Relaxed structures from a DFT study of these cases:
- (2,4-dimethylpentadienyl)(ethylcyclopentadienyl)ruthenium adsorbed on a full inhibitor layer of butanal (bound by butanal → C4H7O* + ½ H2; 5.6 per nm²) on bare TiN(100)
- the reaction [C4H7O]* + Ru(EtCp)(dmpd) → dmpd* + [C4H7O]Ru(EtCp)* (Ru(EtCp)(dmpd) = (2,4-dimethylpentadienyl)(ethylcyclopentadienyl)ruthenium) at a full inhibitor layer of butanal (bound by butanal → C4H7O* + ½ H2; 5.6 per nm²) on bare TiN(100)
- the reaction Ru(EtCp)(dmpd) → Ru(dmpd)* + EtCp* (Ru(EtCp)(dmpd) = (2,4-dimethylpentadienyl)(ethylcyclopentadienyl)ruthenium) at a full inhibitor layer of butanal (bound by butanal → C4H7O* + ½ H2; 5.6 per nm²) on bare TiN(100)
- the reaction Ru(EtCp)(dmpd) → Ru(EtCp)* + dmpd* (Ru(EtCp)(dmpd) = (2,4-dimethylpentadienyl)(ethylcyclopentadienyl)ruthenium) at a full inhibitor layer of butanal (bound by butanal → C4H7O* + ½ H2; 5.6 per nm²) on bare TiN(100)
- (2,4-dimethylpentadienyl)(ethylcyclopentadienyl)ruthenium adsorbed on a full inhibitor layer of butanal (bound by butanal → C4H7O* + ½ H2; 5.6 per nm²), less one molecule per cell, on bare TiN(100)
- the reaction [C4H7O]* + Ru(EtCp)(dmpd) → dmpd* + [C4H7O]Ru(EtCp)* (Ru(EtCp)(dmpd) = (2,4-dimethylpentadienyl)(ethylcyclopentadienyl)ruthenium) at a full inhibitor layer of butanal (bound by butanal → C4H7O* + ½ H2; 5.6 per nm²), less one molecule per cell, on bare TiN(100)
- the reaction Ru(EtCp)(dmpd) → Ru(EtCp)* + dmpd* (Ru(EtCp)(dmpd) = (2,4-dimethylpentadienyl)(ethylcyclopentadienyl)ruthenium) at a full inhibitor layer of butanal (bound by butanal → C4H7O* + ½ H2; 5.6 per nm²), less one molecule per cell, on bare TiN(100)
- the reaction Ru(EtCp)(dmpd) → Ru(dmpd)* + EtCp* (Ru(EtCp)(dmpd) = (2,4-dimethylpentadienyl)(ethylcyclopentadienyl)ruthenium) at a full inhibitor layer of butanal (bound by butanal → C4H7O* + ½ H2; 5.6 per nm²), less one molecule per cell, on bare TiN(100)

They can include metastable forms and reference structures, such as a clean host or a free molecule. Learned potentials proposed many of the starting structures, and made any amorphous part.

A slab (C54H90N80O10RuTi80), relaxed in r2SCAN+rVV10 with the first 80 atoms held:
315
Lattice="13.3585 0 0 0 13.3585 0 0 0 32.5" pbc="T T F"
N 0 0 6
N 6.679 0 6
Ti 4.676 0.668 6
Ti 11.355 0.668 6
N 2.672 1.336 6
N 9.351 1.336 6
Ti 0.668 2.004 6
Ti 7.347 2.004 6
N 5.343 2.672 6
N 12.023 2.672 6
Ti 3.34 3.34 6
Ti 10.019 3.34 6
N 1.336 4.008 6
N 8.015 4.008 6
Ti 6.011 4.676 6
Ti 12.691 4.676 6
N 4.008 5.343 6
N 10.687 5.343 6
Ti 2.004 6.011 6
Ti 8.683 6.011 6
N 0 6.679 6
N 6.679 6.679 6
Ti 4.676 7.347 6
Ti 11.355 7.347 6
N 2.672 8.015 6
N 9.351 8.015 6
Ti 0.668 8.683 6
Ti 7.347 8.683 6
N 5.343 9.351 6
N 12.023 9.351 6
Ti 3.34 10.019 6
Ti 10.019 10.019 6
N 1.336 10.687 6
N 8.015 10.687 6
Ti 6.011 11.355 6
Ti 12.691 11.355 6
N 4.008 12.023 6
N 10.687 12.023 6
Ti 2.004 12.691 6
Ti 8.683 12.691 6
Ti 0 0 8.112
Ti 6.679 0 8.112
N 4.676 0.668 8.112
N 11.355 0.668 8.112
Ti 2.672 1.336 8.112
Ti 9.351 1.336 8.112
N 0.668 2.004 8.112
N 7.347 2.004 8.112
Ti 5.343 2.672 8.112
Ti 12.023 2.672 8.112
N 3.34 3.34 8.112
N 10.019 3.34 8.112
Ti 1.336 4.008 8.112
Ti 8.015 4.008 8.112
N 6.011 4.676 8.112
N 12.691 4.676 8.112
Ti 4.008 5.343 8.112
Ti 10.687 5.343 8.112
N 2.004 6.011 8.112
N 8.683 6.011 8.112
Ti 0 6.679 8.112
Ti 6.679 6.679 8.112
N 4.676 7.347 8.112
N 11.355 7.347 8.112
Ti 2.672 8.015 8.112
Ti 9.351 8.015 8.112
N 0.668 8.683 8.112
N 7.347 8.683 8.112
Ti 5.343 9.351 8.112
Ti 12.023 9.351 8.112
N 3.34 10.019 8.112
N 10.019 10.019 8.112
Ti 1.336 10.687 8.112
Ti 8.015 10.687 8.112
N 6.011 11.355 8.112
N 12.691 11.355 8.112
Ti 4.008 12.023 8.112
Ti 10.687 12.023 8.112
N 2.004 12.691 8.112
N 8.683 12.691 8.112
Ti 4.666 0.647 10.225
Ti 11.369 0.658 10.221
N 2.674 1.342 10.23
N 9.353 1.33 10.242
Ti 0.669 1.987 10.222
Ti 7.348 2.023 10.214
N 5.337 2.664 10.242
N 12.022 2.676 10.225
Ti 3.347 3.366 10.218
Ti 10.002 3.351 10.208
N 1.328 4.006 10.248
Ti 6.012 4.665 10.232
Ti 12.679 4.711 10.21
Ti 2.015 6.007 10.238
Ti 8.709 6.006 10.227
Ti 4.671 7.347 10.231
Ti 11.353 7.355 10.23
Ti 0.641 8.668 10.226
Ti 7.358 8.714 10.228
Ti 3.373 10.037 10.22
Ti 10.031 9.997 10.228
N 1.338 10.677 10.235
Ti 6.003 11.33 10.22
Ti 12.687 11.362 10.228
N 10.683 12.017 10.236
Ti 1.994 12.691 10.222
Ti 8.677 12.67 10.22
N 6.678 13.356 10.235
N 8.012 4.013 10.264
N 4.012 5.349 10.271
N 10.688 5.349 10.262
N 0.003 6.684 10.272
N 6.689 6.684 10.257
N 2.669 8.024 10.26
N 9.35 8.012 10.273
N 5.349 9.343 10.268
N 12.024 9.353 10.273
N 8.02 10.688 10.27
N 4.008 12.026 10.264
N 0.001 13.356 10.267
Ti 6.668 0.001 12.208
Ti 2.664 1.33 12.21
Ti 12.033 2.65 12.195
N 12.678 4.656 12.24
Ti 1.328 10.698 12.209
Ti 10.697 12.043 12.22
N 4.671 0.674 12.332
N 11.352 0.673 12.344
Ti 9.333 1.332 12.296
N 0.667 2.004 12.331
N 7.324 1.979 12.289
Ti 5.339 2.681 12.302
N 3.311 3.329 12.297
N 10.043 3.33 12.26
Ti 1.334 4.019 12.302
N 6.04 4.676 12.32
N 2.034 6.017 12.324
N 8.676 5.989 12.293
Ti 6.674 6.67 12.253
N 4.68 7.327 12.313
N 11.361 7.35 12.314
Ti 2.691 8.01 12.29
N 0.675 8.696 12.339
N 7.337 8.689 12.289
N 3.33 10.037 12.266
N 10.028 10.036 12.306
N 6.01 11.364 12.32
N 12.695 11.364 12.319
N 2.001 12.692 12.314
N 8.685 12.706 12.316
Ti 8.017 3.991 12.434
Ti 13.343 6.695 12.436
Ti 4.006 5.337 12.469
Ti 10.692 5.317 12.54
Ti 9.369 8.02 12.487
Ti 5.359 9.365 12.485
Ti 8.022 10.705 12.541
Ti 0.007 0.01 12.592
Ti 12.035 9.361 12.592
Ti 3.999 12.035 12.562
O 8.211 3.582 14.347
O 0.117 6.342 14.316
O 9.132 7.987 14.311
O 5.109 9.182 14.336
O 0.038 0.004 14.413
O 4.203 5.015 14.377
O 10.731 5.243 14.36
O 11.984 9.364 14.414
O 7.978 10.819 14.375
O 3.936 12.059 14.391
H 7.941 0.92 14.75
H 3.729 2.389 14.703
C 9.108 2.688 14.695
H 12.897 3.778 14.685
H 2.652 9.94 14.662
C 8.94 1.338 14.807
C 5.015 4.061 14.796
C 0.894 5.38 14.761
C 4.74 2.73 14.897
H 10.104 3.092 14.897
C 0.568 4.063 14.879
C 4.141 8.528 14.973
H 6.017 4.386 15.089
H 1.9 5.682 15.062
H 8.006 5.711 15.054
C 2.866 8.966 15.09
H 9.927 12.817 15.059
H 5.669 0.828 15.246
H 10.988 0.852 15.184
C 8.135 7.808 15.17
H 1.491 2.158 15.262
H 6.433 11.774 15.334
C 9.994 0.483 15.449
H 4.461 7.597 15.444
C 7.596 6.619 15.488
H 1.007 7.968 15.456
C 7.383 11.252 15.483
C 10.775 5.601 15.64
C 11.426 9.54 15.61
C 3.496 12.313 15.622
C 5.62 1.825 15.703
H 6.632 2.233 15.719
C 1.4 3.15 15.724
H 7.786 8.72 15.653
H 10.761 10.405 15.679
H 2.733 13.093 15.689
C 13.274 13.238 15.735
H 2.407 3.563 15.814
H 10.489 6.635 15.825
H 0.117 11.168 15.811
C 1.833 8.407 16.022
H 13.119 0.819 16.258
H 11.422 3.757 16.388
H 5.747 6.01 16.427
C 13.325 12.075 16.39
H 12.309 7.89 16.531
H 1.381 9.261 16.542
C 11.143 4.779 16.631
H 2.862 6.565 16.609
H 4.651 10.866 16.577
C 6.704 6.479 16.683
C 11.647 8.743 16.662
C 7.884 11.026 16.705
C 3.923 11.662 16.712
H 8.811 10.462 16.772
C 9.831 0.451 16.969
C 5.11 1.688 17.138
H 13.131 2.639 17.09
C 0.801 3.004 17.123
C 2.361 7.426 17.058
H 6.461 7.474 17.074
H 8.795 0.233 17.234
H 4.077 1.33 17.159
H 10.088 1.423 17.398
H 7.638 4.645 17.372
H 10.465 13.043 17.422
H 5.145 2.654 17.646
H 0.785 3.974 17.625
H 5.72 0.98 17.705
H 1.381 2.302 17.727
H 1.55 7.039 17.682
H 3.088 7.906 17.715
C 7.414 5.646 17.756
H 6.362 12.051 17.776
C 13.126 11.92 17.862
H 8.37 6.109 18.013
C 10.988 8.918 17.992
C 7.225 11.412 17.985
H 12.176 11.395 18.026
H 2.601 12.653 18.043
H 4.814 4.877 18.085
C 11.247 5.175 18.065
H 10.142 8.22 18.082
H 10.547 9.919 18.063
C 3.449 11.962 18.095
H 10.741 6.132 18.219
H 6.059 9.598 18.226
H 0.527 11.23 18.245
H 12.303 5.345 18.326
H 12.366 0.536 18.396
H 2.305 10.128 18.369
H 0.745 0.35 18.614
H 7.914 12.004 18.6
H 6.828 5.539 18.67
H 4.234 12.49 18.654
C 13.145 13.192 18.698
H 9.628 3.932 18.814
C 6.79 10.183 18.788
H 11.221 3.175 18.906
H 2.63 3.597 18.923
C 4.158 5.21 18.874
C 3.069 10.71 18.887
C 10.683 4.122 19.017
H 7.645 9.532 18.991
H 3.934 10.059 19.021
H 12.36 7.671 19.114
H 12.777 9.38 19.14
C 11.941 8.679 19.163
C 2.992 4.532 19.318
H 5.112 7.118 19.552
H 6.328 2.886 19.747
C 4.329 6.383 19.661
H 6.346 10.467 19.745
H 4.431 1.428 19.768
H 12.985 12.955 19.751
H 2.69 10.973 19.877
H 0.592 3.13 20.087
H 10.78 4.435 20.059
H 11.43 8.784 20.122
C 2.407 5.279 20.387
H 0.316 5.565 20.562
C 3.245 6.421 20.603
C 6.124 3.276 20.742
C 4.408 1.395 20.858
Ru 4.467 4.653 20.989
C 0.723 3.523 21.098
C 1.107 4.997 21.072
H 4.956 0.498 21.167
H 3.37 1.287 21.179
H 7.015 3.608 21.257
H 3.067 7.199 21.332
C 5.057 2.626 21.434
H 1.502 2.934 21.588
H 13.143 3.372 21.633
H 1.15 5.394 22.091
H 6.78 4.957 22.473
C 4.483 3.195 22.612
C 5.769 5.324 22.577
H 5.721 6.372 22.861
H 3.614 2.682 23.017
C 4.731 4.506 23.12
H 3.645 6.133 24.003
H 2.787 4.583 24.073
C 3.768 5.057 24.137
H 4.156 4.898 25.148

A slab (C54H90N80O10RuTi80), relaxed in r2SCAN+rVV10 with the first 80 atoms held:
315
Lattice="13.3585 0 0 0 13.3585 0 0 0 32.5" pbc="T T F"
N 0 0 6
N 6.679 0 6
Ti 4.676 0.668 6
Ti 11.355 0.668 6
N 2.672 1.336 6
N 9.351 1.336 6
Ti 0.668 2.004 6
Ti 7.347 2.004 6
N 5.343 2.672 6
N 12.023 2.672 6
Ti 3.34 3.34 6
Ti 10.019 3.34 6
N 1.336 4.008 6
N 8.015 4.008 6
Ti 6.011 4.676 6
Ti 12.691 4.676 6
N 4.008 5.343 6
N 10.687 5.343 6
Ti 2.004 6.011 6
Ti 8.683 6.011 6
N 0 6.679 6
N 6.679 6.679 6
Ti 4.676 7.347 6
Ti 11.355 7.347 6
N 2.672 8.015 6
N 9.351 8.015 6
Ti 0.668 8.683 6
Ti 7.347 8.683 6
N 5.343 9.351 6
N 12.023 9.351 6
Ti 3.34 10.019 6
Ti 10.019 10.019 6
N 1.336 10.687 6
N 8.015 10.687 6
Ti 6.011 11.355 6
Ti 12.691 11.355 6
N 4.008 12.023 6
N 10.687 12.023 6
Ti 2.004 12.691 6
Ti 8.683 12.691 6
Ti 0 0 8.112
Ti 6.679 0 8.112
N 4.676 0.668 8.112
N 11.355 0.668 8.112
Ti 2.672 1.336 8.112
Ti 9.351 1.336 8.112
N 0.668 2.004 8.112
N 7.347 2.004 8.112
Ti 5.343 2.672 8.112
Ti 12.023 2.672 8.112
N 3.34 3.34 8.112
N 10.019 3.34 8.112
Ti 1.336 4.008 8.112
Ti 8.015 4.008 8.112
N 6.011 4.676 8.112
N 12.691 4.676 8.112
Ti 4.008 5.343 8.112
Ti 10.687 5.343 8.112
N 2.004 6.011 8.112
N 8.683 6.011 8.112
Ti 0 6.679 8.112
Ti 6.679 6.679 8.112
N 4.676 7.347 8.112
N 11.355 7.347 8.112
Ti 2.672 8.015 8.112
Ti 9.351 8.015 8.112
N 0.668 8.683 8.112
N 7.347 8.683 8.112
Ti 5.343 9.351 8.112
Ti 12.023 9.351 8.112
N 3.34 10.019 8.112
N 10.019 10.019 8.112
Ti 1.336 10.687 8.112
Ti 8.015 10.687 8.112
N 6.011 11.355 8.112
N 12.691 11.355 8.112
Ti 4.008 12.023 8.112
Ti 10.687 12.023 8.112
N 2.004 12.691 8.112
N 8.683 12.691 8.112
Ti 4.666 0.649 10.223
Ti 11.366 0.661 10.22
N 2.673 1.342 10.229
N 9.352 1.331 10.242
Ti 0.668 1.988 10.223
Ti 7.349 2.023 10.215
N 5.338 2.665 10.24
N 12.022 2.677 10.228
Ti 3.347 3.364 10.215
Ti 10.003 3.354 10.211
N 1.326 4.006 10.247
Ti 6.014 4.667 10.235
Ti 12.675 4.713 10.213
Ti 2.016 6.007 10.236
Ti 8.709 6.007 10.229
Ti 4.674 7.347 10.233
Ti 11.352 7.355 10.232
Ti 0.64 8.667 10.225
Ti 7.36 8.711 10.232
Ti 3.373 10.037 10.216
Ti 10.03 9.995 10.23
N 1.338 10.678 10.234
Ti 6.004 11.33 10.219
Ti 12.687 11.362 10.229
N 10.683 12.016 10.236
Ti 1.995 12.691 10.221
Ti 8.678 12.669 10.221
N 6.678 13.356 10.234
N 8.012 4.012 10.266
N 4.013 5.348 10.27
N 10.687 5.35 10.264
N 0.003 6.683 10.274
N 6.69 6.684 10.262
N 2.67 8.024 10.258
N 9.35 8.012 10.277
N 5.35 9.342 10.269
N 12.024 9.352 10.274
N 8.02 10.688 10.271
N 4.008 12.026 10.262
N 0 13.356 10.263
Ti 6.669 0.002 12.207
Ti 2.664 1.329 12.21
Ti 12.03 2.653 12.201
N 12.676 4.659 12.247
Ti 1.332 10.696 12.206
Ti 10.695 12.042 12.22
N 4.671 0.675 12.326
N 11.349 0.674 12.34
Ti 9.339 1.329 12.298
N 0.665 2.003 12.343
N 7.324 1.978 12.289
Ti 5.335 2.681 12.3
N 3.31 3.328 12.287
N 10.044 3.332 12.263
Ti 1.333 4.01 12.295
N 6.041 4.675 12.322
N 2.039 6.016 12.312
N 8.678 5.987 12.291
Ti 6.674 6.67 12.268
N 4.679 7.326 12.315
N 11.364 7.35 12.318
Ti 2.691 8.015 12.287
N 0.676 8.695 12.338
N 7.337 8.69 12.293
N 3.33 10.039 12.257
N 10.026 10.035 12.309
N 6.01 11.365 12.318
N 12.697 11.365 12.321
N 2.001 12.691 12.31
N 8.685 12.705 12.315
Ti 8.022 3.986 12.434
Ti 13.352 6.691 12.438
Ti 4.002 5.338 12.461
Ti 9.371 8.018 12.502
Ti 5.355 9.367 12.482
Ti 8.02 10.704 12.542
Ti 3.999 12.038 12.549
Ti 0.003 0.013 12.555
Ti 10.691 5.325 12.561
Ti 12.037 9.362 12.592
O 8.24 3.574 14.349
O 0.192 6.321 14.309
O 9.118 7.955 14.324
O 5.052 9.204 14.327
O 4.176 4.991 14.37
O 10.691 5.291 14.38
O 11.979 9.386 14.408
O 7.958 10.819 14.375
O 3.926 12.082 14.381
O 0.019 13.313 14.407
H 7.966 0.915 14.711
H 3.693 2.36 14.707
C 9.136 2.68 14.7
H 12.837 3.805 14.712
H 2.626 10.071 14.669
C 8.966 1.328 14.792
C 4.989 4.03 14.769
C 0.933 5.322 14.755
C 4.711 2.7 14.869
H 10.127 3.081 14.942
C 0.525 4.034 14.906
C 4.042 8.574 14.925
H 5.998 4.346 15.048
H 1.956 5.577 15.04
H 7.842 5.714 14.979
C 8.075 7.801 15.127
C 2.791 9.073 15.061
H 9.914 12.798 15.116
H 5.636 0.789 15.177
H 10.997 0.816 15.258
H 1.302 2.065 15.263
H 0.339 11.465 15.263
H 6.37 11.748 15.291
C 7.441 6.64 15.385
H 4.304 7.61 15.357
H 0.922 8.076 15.395
C 9.984 0.471 15.486
C 7.328 11.248 15.467
C 0.016 12.493 15.46
C 5.634 1.792 15.623
H 6.646 2.191 15.556
H 7.738 8.72 15.608
C 11.404 9.576 15.596
H 10.739 10.442 15.648
C 3.471 12.407 15.588
H 2.763 13.242 15.613
C 1.282 3.053 15.743
C 11.011 5.458 15.663
H 11.982 5.921 15.816
H 2.314 3.393 15.863
C 1.732 8.529 15.972
H 5.471 6.148 16.108
H 9.275 4.648 16.518
C 6.413 6.566 16.476
H 12.262 7.922 16.518
H 1.268 9.391 16.467
H 2.719 6.682 16.614
C 11.598 8.771 16.646
H 4.504 10.919 16.616
C 10.251 5.084 16.699
C 7.806 11.042 16.702
C 3.825 11.763 16.708
C 12.979 12.872 16.681
H 12.649 0.539 16.81
H 6.187 7.582 16.816
H 8.74 10.495 16.793
C 9.738 0.487 16.996
H 12.918 2.7 17.015
C 2.231 7.563 17.038
C 5.243 1.688 17.096
C 0.625 2.922 17.118
H 8.688 0.283 17.209
H 4.209 1.354 17.215
H 7.105 4.693 17.339
H 9.978 1.472 17.403
H 10.338 13.096 17.516
H 5.889 0.981 17.623
H 5.343 2.666 17.573
H 1.085 2.118 17.698
H 0.718 3.855 17.68
C 6.888 5.718 17.658
H 1.406 7.207 17.66
H 2.959 8.053 17.69
H 0.167 11.099 17.723
H 6.25 12.065 17.724
H 11.857 11.548 17.907
C 12.872 11.964 17.86
H 10.099 8.172 18.02
C 10.906 8.915 17.96
H 10.418 9.893 18.023
C 7.112 11.435 17.961
H 2.535 12.873 17.97
C 10.687 5.257 18.117
H 11.719 5.622 18.138
H 7.805 6.13 18.084
C 3.343 12.14 18.068
H 5.939 9.623 18.201
H 6.137 5.664 18.449
H 2.067 10.409 18.409
H 11.213 3.189 18.538
H 3.478 3.506 18.464
H 10.078 6.029 18.606
H 7.782 12.039 18.586
H 4.148 12.646 18.622
C 6.662 10.214 18.768
H 9.539 3.6 18.925
C 10.567 3.973 18.939
H 3.937 6.146 18.876
C 2.885 10.941 18.897
H 7.511 9.563 18.992
H 3.704 10.232 19.03
H 12.322 7.739 19.108
C 11.843 8.72 19.152
H 12.633 9.472 19.159
C 13.155 12.665 19.185
H 0.81 13.066 19.219
H 12.465 0.143 19.329
C 3.151 4.084 19.317
H 6.351 3.25 19.421
C 3.412 5.477 19.538
H 6.202 10.508 19.715
H 5.192 1.229 19.902
H 2.469 1.516 19.949
H 2.547 11.252 19.888
H 0.844 2.16 19.98
H 10.846 4.144 19.981
H 13.032 11.982 20.028
H 11.3 8.784 20.097
C 2.355 3.583 20.392
C 6.273 3.622 20.439
C 1.809 2.195 20.5
H 7.086 4.283 20.707
C 2.777 5.826 20.77
C 5.455 1.267 20.96
H 6.353 0.653 21.092
Ru 4.352 4.334 21.129
H 2.794 6.802 21.232
C 2.13 4.67 21.289
C 5.731 2.688 21.374
H 4.646 0.814 21.537
H 1.264 0.664 21.931
C 1.618 1.697 21.927
H 6.69 5.561 21.949
H 1.575 4.624 22.214
C 5.678 5.548 22.328
H 2.557 1.747 22.482
H 0.882 2.299 22.462
H 5.329 6.529 22.642
C 5.311 3.109 22.67
C 5.184 4.461 23.112
H 4.824 2.356 23.285
H 3.848 5.668 24.278
C 4.377 4.717 24.357
H 3.646 3.927 24.542
H 5.036 4.783 25.229

A slab (C50H83N80O9RuTi80), relaxed in r2SCAN+rVV10 with the first 80 atoms held:
303
Lattice="13.3585 0 0 0 13.3585 0 0 0 32.5" pbc="T T F"
N 0 0 6
N 6.679 0 6
Ti 4.676 0.668 6
Ti 11.355 0.668 6
N 2.672 1.336 6
N 9.351 1.336 6
Ti 0.668 2.004 6
Ti 7.347 2.004 6
N 5.343 2.672 6
N 12.023 2.672 6
Ti 3.34 3.34 6
Ti 10.019 3.34 6
N 1.336 4.008 6
N 8.015 4.008 6
Ti 6.011 4.676 6
Ti 12.691 4.676 6
N 4.008 5.343 6
N 10.687 5.343 6
Ti 2.004 6.011 6
Ti 8.683 6.011 6
N 0 6.679 6
N 6.679 6.679 6
Ti 4.676 7.347 6
Ti 11.355 7.347 6
N 2.672 8.015 6
N 9.351 8.015 6
Ti 0.668 8.683 6
Ti 7.347 8.683 6
N 5.343 9.351 6
N 12.023 9.351 6
Ti 3.34 10.019 6
Ti 10.019 10.019 6
N 1.336 10.687 6
N 8.015 10.687 6
Ti 6.011 11.355 6
Ti 12.691 11.355 6
N 4.008 12.023 6
N 10.687 12.023 6
Ti 2.004 12.691 6
Ti 8.683 12.691 6
Ti 0 0 8.112
Ti 6.679 0 8.112
N 4.676 0.668 8.112
N 11.355 0.668 8.112
Ti 2.672 1.336 8.112
Ti 9.351 1.336 8.112
N 0.668 2.004 8.112
N 7.347 2.004 8.112
Ti 5.343 2.672 8.112
Ti 12.023 2.672 8.112
N 3.34 3.34 8.112
N 10.019 3.34 8.112
Ti 1.336 4.008 8.112
Ti 8.015 4.008 8.112
N 6.011 4.676 8.112
N 12.691 4.676 8.112
Ti 4.008 5.343 8.112
Ti 10.687 5.343 8.112
N 2.004 6.011 8.112
N 8.683 6.011 8.112
Ti 0 6.679 8.112
Ti 6.679 6.679 8.112
N 4.676 7.347 8.112
N 11.355 7.347 8.112
Ti 2.672 8.015 8.112
Ti 9.351 8.015 8.112
N 0.668 8.683 8.112
N 7.347 8.683 8.112
Ti 5.343 9.351 8.112
Ti 12.023 9.351 8.112
N 3.34 10.019 8.112
N 10.019 10.019 8.112
Ti 1.336 10.687 8.112
Ti 8.015 10.687 8.112
N 6.011 11.355 8.112
N 12.691 11.355 8.112
Ti 4.008 12.023 8.112
Ti 10.687 12.023 8.112
N 2.004 12.691 8.112
N 8.683 12.691 8.112
Ti 4.674 0.648 10.218
Ti 11.361 0.677 10.226
N 2.673 1.336 10.222
Ti 0.657 1.972 10.207
Ti 7.352 2.025 10.215
N 5.344 2.666 10.242
N 12.021 2.677 10.231
Ti 3.36 3.356 10.194
Ti 10.012 3.352 10.226
N 1.33 4.008 10.233
Ti 6.012 4.674 10.24
Ti 12.661 4.691 10.218
Ti 2.033 6.027 10.233
Ti 8.708 6.004 10.233
N 0.003 6.68 10.242
Ti 4.671 7.344 10.232
Ti 11.342 7.357 10.235
Ti 0.652 8.683 10.233
Ti 7.352 8.705 10.234
Ti 3.366 10.018 10.233
Ti 10.026 9.998 10.224
N 1.339 10.68 10.237
Ti 6.003 11.334 10.219
Ti 12.684 11.361 10.228
N 10.683 12.021 10.239
Ti 2.003 12.68 10.216
Ti 8.678 12.673 10.222
N 6.681 13.356 10.235
N 9.352 1.335 10.253
N 8.013 4.012 10.267
N 4.015 5.345 10.262
N 10.69 5.349 10.269
N 6.689 6.682 10.27
N 2.671 8.024 10.257
N 9.345 8.013 10.273
N 5.348 9.342 10.274
N 12.024 9.353 10.27
N 8.018 10.688 10.269
N 4.009 12.021 10.262
N 13.357 13.352 10.265
Ti 6.673 0.006 12.209
Ti 2.669 1.328 12.198
Ti 12.057 2.67 12.238
Ti 1.347 4.008 12.207
Ti 0.02 6.674 12.243
Ti 1.324 10.694 12.218
Ti 10.693 12.038 12.224
N 4.676 0.675 12.325
N 11.341 0.673 12.334
Ti 9.34 1.336 12.314
N 0.683 2.01 12.301
N 7.322 1.98 12.288
Ti 5.32 2.672 12.295
N 3.311 3.316 12.251
N 10.046 3.338 12.293
N 6.031 4.672 12.338
N 12.718 4.669 12.333
N 8.679 5.99 12.29
Ti 6.674 6.666 12.3
N 4.679 7.313 12.305
N 11.366 7.349 12.322
Ti 2.684 8.002 12.336
N 0.68 8.688 12.345
N 7.326 8.695 12.293
N 3.326 10.04 12.288
N 10.029 10.037 12.311
N 6.004 11.368 12.326
N 12.694 11.37 12.337
N 2.002 12.692 12.304
N 8.686 12.71 12.321
Ti 8.008 3.991 12.437
Ti 3.989 5.329 12.441
N 2.003 6.002 12.364
Ti 13.348 0.016 12.504
Ti 10.696 5.333 12.544
Ti 9.363 8.027 12.472
Ti 5.355 9.354 12.462
Ti 8.018 10.705 12.529
Ti 4.007 12.044 12.526
Ti 12.033 9.346 12.553
O 4.03 4.916 14.338
O 9.081 8.033 14.311
O 0.027 0.239 14.378
O 8.15 3.613 14.352
O 10.699 5.393 14.372
O 5.024 9.182 14.35
O 12.005 9.395 14.397
O 7.95 10.823 14.371
O 3.861 12.138 14.398
H 11.865 2.364 14.528
H 0.118 7.14 14.528
H 7.868 0.977 14.719
H 3.412 2.364 14.836
C 9.031 2.734 14.773
C 4.814 3.941 14.769
H 7.782 5.77 14.774
H 3.528 6.956 14.815
C 3.787 9.065 14.776
H 1.892 12.579 14.793
C 8.865 1.382 14.868
C 3.047 7.925 14.908
C 4.458 2.646 14.966
H 5.845 4.221 14.997
C 7.989 7.846 15.032
H 9.992 3.167 15.07
H 3.309 10.004 15.054
H 10.563 10.659 15.135
H 6.258 11.748 15.086
H 10.854 0.593 15.201
C 0.155 1.272 15.202
C 12.741 2.371 15.188
H 1.285 5.929 15.151
C 7.331 6.675 15.173
C 2.833 12.26 15.246
H 5.289 0.704 15.359
C 0.767 6.865 15.374
H 11.291 7.082 15.373
C 11.453 10.078 15.4
C 7.21 11.289 15.374
H 12.907 4.453 15.518
C 10.754 6.139 15.478
H 1.268 8.957 15.543
H 9.541 12.829 15.499
C 9.847 0.514 15.617
H 7.633 8.734 15.555
H 6.369 2.069 15.684
C 1.753 7.984 15.683
C 5.335 1.724 15.759
H 5.316 6.206 15.778
H 0.967 1.175 15.927
C 12.845 3.536 16.113
C 6.265 6.52 16.216
H 0.086 6.691 16.21
H 1.606 3.426 16.598
C 10.167 5.797 16.627
C 2.871 11.969 16.554
H 11.9 3.648 16.659
H 9.587 4.879 16.67
H 6.071 7.493 16.679
C 11.917 10.06 16.656
C 7.556 11.17 16.662
H 7.043 4.578 16.812
H 1.991 7.915 16.751
H 0.788 12.311 16.803
H 12.779 9.435 16.882
H 8.48 10.652 16.909
H 3.805 11.638 17.005
C 9.89 0.872 17.106
C 0.636 3.48 17.105
H 2.644 5.661 17.125
C 4.914 1.719 17.231
H 10.148 1.926 17.235
H 3.881 1.381 17.337
C 6.689 5.501 17.28
H 10.523 11.492 17.351
C 1.65 12.023 17.414
H 5.89 12.27 17.366
H 10.633 0.279 17.641
H 8.914 0.708 17.57
H 4.991 2.726 17.646
H 0.638 4.369 17.74
H 11.01 7.401 17.731
H 5.547 1.054 17.823
H 0.553 2.607 17.759
C 10.221 6.651 17.847
C 11.336 10.883 17.756
H 1.422 11.012 17.78
C 6.679 11.632 17.775
H 5.862 5.249 17.943
H 7.51 5.89 17.885
H 9.284 7.219 17.947
H 5.439 9.857 17.864
C 3.17 5.75 18.062
H 3.906 7.873 18.059
H 12.097 11.589 18.115
H 1.917 0.631 18.3
H 0.713 8.244 18.468
C 6.052 10.463 18.538
H 7.249 12.251 18.479
C 3.834 6.919 18.563
C 1.786 12.953 18.62
H 9.992 9.434 18.657
H 2.965 3.711 18.939
C 10.827 10.073 18.949
C 3.368 4.71 19.01
H 11.35 5.233 19.032
H 6.823 9.81 18.954
C 10.439 5.83 19.114
H 2.654 12.683 19.227
H 9.608 5.136 19.273
H 0.9 12.906 19.258
H 13.003 7.152 19.438
C 0.604 7.645 19.37
H 11.613 9.428 19.351
H 5.422 10.812 19.361
H 2.296 9.741 19.473
C 4.459 6.592 19.809
H 10.489 10.733 19.751
Ru 2.254 6.372 19.961
H 10.521 6.465 19.999
C 4.159 5.219 20.081
H 6.376 7.404 20.169
H 12.997 5.577 20.369
H 5.059 8.529 20.407
C 1.251 8.19 20.522
C 1.89 9.552 20.468
C 5.363 7.495 20.586
H 1.147 10.331 20.67
C 0.583 5.259 20.783
H 0.673 4.178 20.867
H 4.475 4.659 20.948
H 2.698 9.655 21.195
C 1.443 7.406 21.7
C 1.224 5.999 21.82
C 5.407 7.214 22.081
H 5.764 6.203 22.288
H 4.412 7.312 22.518
H 2.025 7.869 22.493
H 6.077 7.91 22.588
H 2.116 4.278 22.738
C 1.821 5.293 23.008
H 2.692 5.815 23.406
H 1.078 5.213 23.808
